Relaxed surfaces of GaBH4 (F-43m)

Miller indices refer to the conventional cell with roughly a = 6.4 Å. A slab's termination, or an adsorbate's site, needn't be the most stable one. Unless it was free, the lattice is the bulk crystal's, which may come from another functional.

A (111) slab (8 B, 8 Ga and 32 H atoms), relaxed in r2SCAN+rVV10 with the first 22 atoms held:
48
Lattice="4.4902 0 0 0 7.7773 0 0 0 28.605" pbc="T T F"
H 0 0 11.24
H 2.245 3.889 11.24
B 0 0 12.469
B 2.245 3.889 12.469
H 0 1.159 12.879
H 1.241 3.309 12.879
H 3.249 3.309 12.879
H 2.245 5.048 12.879
H 1.004 7.198 12.879
H 3.487 7.198 12.879
Ga 2.245 1.296 14.303
Ga 0 5.185 14.303
H 0 2.592 14.906
H 2.245 6.481 14.906
B 0 2.592 16.136
B 2.245 6.481 16.136
H 1.004 2.013 16.545
H 3.487 2.013 16.545
H 0 3.751 16.545
H 1.241 5.902 16.545
H 3.249 5.902 16.545
H 2.245 7.64 16.545
Ga 0 7.505 7.445
H 0 5.188 7.567
H 2.245 2.326 8.715
B 0 5.28 8.785
H 1.245 0.585 8.889
H 3.245 0.585 8.889
B 2.245 1.235 9.244
H 1.023 4.785 9.225
H 3.468 4.785 9.225
H 0 6.473 9.167
H 2.245 1.293 10.472
Ga 0 2.706 10.532
Ga 2.245 6.521 10.793
Ga 0 7.739 17.793
Ga 2.245 3.888 18.155
H 0 5.502 18.675
H 2.245 1.612 19
B 0 5.103 19.841
H 1.242 0.164 19.939
H 3.248 0.164 19.939
B 2.245 0.89 19.99
H 0.992 4.42 20.075
H 3.498 4.42 20.075
H 0 6.072 20.601
H 2.245 1.505 21.038
Ga 2.245 6.789 21.431

A (210) slab (8 B, 8 Ga and 32 H atoms), relaxed in r2SCAN+rVV10 with the first 20 atoms held:
48
Lattice="6.3501 0 0 -3.1751 7.0997 0 0 0 25.7839" pbc="T T F"
B 0 2.84 10.762
Ga 3.175 2.84 10.762
H 0.71 1.888 11.079
H 2.465 5.362 11.23
H -0.71 3.157 11.714
H -2.465 6.632 11.865
Ga 0 5.68 12.182
B 3.175 5.68 12.182
H 3.885 4.728 12.499
H 2.465 1.103 12.65
H 2.465 5.997 13.134
H 3.885 2.372 13.285
Ga 0 1.42 13.602
B 3.175 1.42 13.602
H 3.885 0.468 13.919
H -0.71 3.942 14.07
H 2.465 1.737 14.554
H 0.71 5.212 14.704
B 0 4.26 15.022
Ga 3.175 4.26 15.022
H 3.993 5.097 7.345
H 4.08 3.227 8.088
Ga -0.183 3.807 8.135
B 3.87 4.421 8.342
H 2.753 4.523 8.835
H 3.728 0.874 8.896
H -1.652 4.78 9.209
H 0.754 6.059 9.474
Ga 2.951 6.946 9.506
B 3.607 0.099 9.829
H -0.717 2.489 9.821
H 2.453 0.084 10.24
H 0.693 3.798 10.427
H 4.35 0.45 10.764
H -2 6.65 15.02
H 0.693 3.302 15.357
H 2.453 7.015 15.544
H -0.717 4.611 15.963
B -2.744 7.001 15.955
Ga 2.951 0.153 16.278
H 0.754 1.04 16.31
H 4.698 2.32 16.575
H 2.753 2.576 16.948
H -2.622 6.225 16.888
B 3.87 2.679 17.442
Ga -0.183 3.293 17.648
H 4.08 3.873 17.695
H 3.993 2.002 18.439

A (100) slab (5 B, 5 Ga and 20 H atoms), relaxed in r2SCAN+rVV10 with the first 10 atoms held:
30
Lattice="4.4902 0 0 0 4.4902 0 0 0 28.0597" pbc="T T F"
H 1.241 2.245 11.564
H 3.249 2.245 11.564
H 0 1.004 13.32
H 0 3.487 13.32
B 0 0 14.03
Ga 2.245 2.245 14.03
H 1.004 0 14.74
H 3.487 0 14.74
H 2.245 1.241 16.495
H 2.245 3.249 16.495
H 0 0.995 7.104
H 0 3.495 7.104
B 0 0 7.813
Ga 2.245 2.245 7.843
H 1.001 0 8.536
H 3.489 0 8.536
H 2.245 1.238 10.152
H 2.245 3.252 10.152
Ga 0 0 10.846
B 2.245 2.245 10.858
Ga 0 0 17.214
B 2.245 2.245 17.201
H 1.238 2.245 17.908
H 3.252 2.245 17.908
H 0 1.001 19.523
H 0 3.489 19.523
B 0 0 20.247
Ga 2.245 2.245 20.216
H 0.995 0 20.956
H 3.495 0 20.956

A (110) slab (5 B, 5 Ga and 20 H atoms), relaxed in r2SCAN+rVV10 with the first 8 atoms held:
30
Lattice="4.4902 0 0 0 6.3501 0 0 0 24.9278" pbc="T T F"
H 2.245 0.71 11.222
H 0 3.885 11.46
Ga 0 0 12.464
H 1.004 2.465 12.464
H 3.487 2.465 12.464
B 0 3.175 12.464
H 0 3.885 13.468
H 2.245 0.71 13.705
H 0 4.066 7
Ga 0 6.194 8.024
B 0 3.54 8.101
H 1.008 2.86 8.223
H 3.483 2.86 8.223
H 0 4.386 9.014
H 2.245 1.222 9.269
H 1.245 5.947 9.897
H 3.245 5.947 9.897
B 2.245 0.299 10.069
Ga 2.245 3.294 10.146
Ga 2.245 3.294 14.782
B 2.245 0.299 14.859
H 1.245 5.947 15.031
H 3.245 5.947 15.031
H 2.245 1.222 15.658
H 0 4.386 15.914
H 1.008 2.86 16.704
H 3.483 2.86 16.704
B 0 3.54 16.827
Ga 0 6.194 16.904
H 0 4.066 17.927

A (211) slab (8 B, 8 Ga and 32 H atoms), relaxed in r2SCAN+rVV10 with the first 18 atoms held:
48
Lattice="4.4902 0 0 0 10.9988 0 0 0 24.7519" pbc="T T F"
Ga 0 0 10.721
B 0 5.499 10.721
H 0 6.729 10.721
H 2.245 1.423 10.859
H 1.004 5.09 11.301
H 3.487 5.09 11.301
B 2.245 1.833 12.018
H 2.245 3.062 12.018
Ga 2.245 7.333 12.018
H 0 8.756 12.155
H 1.241 1.423 12.597
H 3.249 1.423 12.597
Ga 0 3.666 13.314
B 0 9.166 13.314
H 0 10.395 13.314
H 2.245 5.09 13.451
H 1.004 8.756 13.893
H 3.487 8.756 13.893
H 0 0.563 7.598
H 0 2.604 7.62
B 0 1.569 8.262
Ga 0 7.162 8.625
H 2.245 9.866 8.907
H 0.986 1.533 9.03
H 3.504 1.533 9.03
Ga 2.245 3.151 9.174
H 0 5.051 9.58
H 1.245 8.336 9.76
H 3.246 8.336 9.76
B 2.245 9.08 9.821
H 2.245 9.606 10.932
B 2.245 5.314 14.656
Ga 2.245 10.938 14.719
H 0 1.511 14.894
H 2.245 6.51 14.891
H 1.237 4.819 15.163
H 3.253 4.819 15.163
H 2.245 8.78 15.825
H 0 3.259 15.862
B 0 2.037 16.001
Ga 0 7.617 16.113
H 0.988 1.693 16.647
H 3.503 1.693 16.647
Ga 2.245 3.692 16.932
B 2.245 9.207 16.986
H 2.245 10.426 17.012
H 1.25 8.796 17.574
H 3.24 8.796 17.574

A (210) slab (12 B, 12 Ga and 48 H atoms), relaxed in r2SCAN+rVV10 with the first 26 atoms held:
72
Lattice="6.3501 0 0 -3.1751 7.0997 0 0 0 31.4636" pbc="T T F"
H 2.465 1.103 12.65
H 2.465 5.997 13.134
H 3.885 2.372 13.285
Ga 0 1.42 13.602
B 3.175 1.42 13.602
H 3.885 0.468 13.919
H -0.71 3.942 14.07
H 2.465 1.737 14.554
H 0.71 5.212 14.704
B 0 4.26 15.022
Ga 3.175 4.26 15.022
H 0.71 3.308 15.339
H 2.465 6.782 15.49
H -0.71 4.577 15.974
H 0.71 0.952 16.124
B 0 0 16.442
Ga 3.175 0 16.442
H -2.465 6.148 16.759
H 2.465 2.522 16.91
H 5.64 0.317 17.394
H 3.885 3.792 17.544
Ga 0 2.84 17.862
B 3.175 2.84 17.862
H 3.885 1.888 18.179
H -0.71 5.362 18.329
H 2.465 3.157 18.814
H -2.217 5.182 7.362
H 4.135 3.297 8.083
Ga -0.061 3.81 8.264
B 3.963 4.492 8.342
H 2.834 4.613 8.809
H 3.723 0.877 8.895
H -1.585 4.816 9.245
H 0.803 6.075 9.498
Ga 3.121 6.813 9.523
B 3.611 0.105 9.832
H -0.721 2.427 9.809
H 2.446 0.056 10.216
H 0.5 3.872 10.516
Ga 3.3 2.609 10.711
H 4.321 0.485 10.781
B -0.095 2.834 10.796
H 0.709 1.968 11.098
H 2.522 5.39 11.215
H -0.884 3.065 11.705
H -2.473 6.721 11.904
B 3.204 5.728 12.186
Ga 0.024 5.788 12.218
H 3.942 4.796 12.473
H 0.767 6.563 18.99
Ga 3.199 5.572 19.246
B 0.029 5.632 19.278
H 0.703 4.639 19.559
H 5.466 1.195 19.758
H -0.653 5.97 20.249
H 0.709 2.292 20.366
B -0.095 1.426 20.668
H 4.321 3.775 20.682
Ga 3.3 1.651 20.753
H 0.5 0.388 20.947
H 2.446 4.203 21.247
B 3.611 4.155 21.632
H -0.721 1.832 21.654
Ga -0.054 4.547 21.941
H 3.979 5.285 21.966
H 1.59 6.544 22.219
H 3.723 3.383 22.569
H -0.341 6.746 22.654
B 0.788 6.868 23.122
Ga -0.061 0.45 23.199
H 4.135 0.963 23.381
H 0.958 6.177 24.102
